Sr2CaAlN3 (P4/mmm)

Sr2CaAlN3 was built from Sr2CaBN3 (P4/mmm; itself a constructed crystal) by replacing B by Al.

r2SCAN: meta-GGA DFT (our DFT code), gave the structure
HSE06: hybrid DFT (VASP), at the r2SCAN geometry
PBEsol: plane-wave DFT (VASP), relaxed for itself
RPA@r2SCAN: random-phase approximation (VASP), at the r2SCAN geometry

Computing times, on virtual CPUs of a shared AMD EPYC server
Method | k-points | One run
r2SCAN (our DFT code) | 11×11×5 | 46 s on 1 CPU
r2SCAN (VASP) | 11×11×5 | not given
PBEsol (VASP) | 11×11×5 | not given
HSE06 (VASP) | 10×10×6 | not given
RPA@r2SCAN (VASP) | n/a | not given
One run is the wall time to compute the 7-atom cell from scratch, at fixed geometry with those k-points, plus any analysis of its bands, orbitals and charges, which differs between methods. HSE06 (VASP) takes its exact exchange from every second k-point along each axis. The RPA's time for a cell covers about twenty starts of its program, on the primitive cell and several k-meshes, which count as one run.

The RPA's numerical error is about 5 meV per atom in a crystal with a clear gap and 15 in one without, or at times three times that, so it doesn't resolve smaller differences. HSE06 tends to make a metal's bands too wide and its moments too large, so a GGA is often nearer to measurement. The density of states is a broadened average over interpolated bands, and can be 20% or more from the value at the Fermi level itself.

The crystal is tetragonal (P4/mmm). Its primitive cell in extended XYZ format, in Å:
7
Lattice="3.7174 0 0 0 3.7174 0 0 0 9.3143" pbc="T T T"
Al 1.859 1.859 4.657
N 0 0 0
N 1.859 1.859 2.911
N 1.859 1.859 6.403
Ca 1.859 1.859 0
Sr 0 0 2.429
Sr 0 0 6.885

Property | Method and value
Formation energy (eV/atom) | r2SCAN gives −0.812, PBEsol gives −0.753, RPA@r2SCAN gives −0.757
Volume per atom (Å³) | r2SCAN gives 18.39, PBEsol gives 17.95
Density of states at E_F (states/eV per atom) | r2SCAN gives 0.14, HSE06 gives 0.08, PBEsol gives 0.17

It has no band gap in r2SCAN, and the states at the Fermi level are mainly N p. It has none in HSE06 either.

At 0 K, BEEF-vdW in the program VASP finds no imaginary vibration at the zone centre, though the machine-learned potential SevenNet-l3i5 finds it unstable, with imaginary vibration in a supercell of 28 atoms (down to 26i cm⁻¹).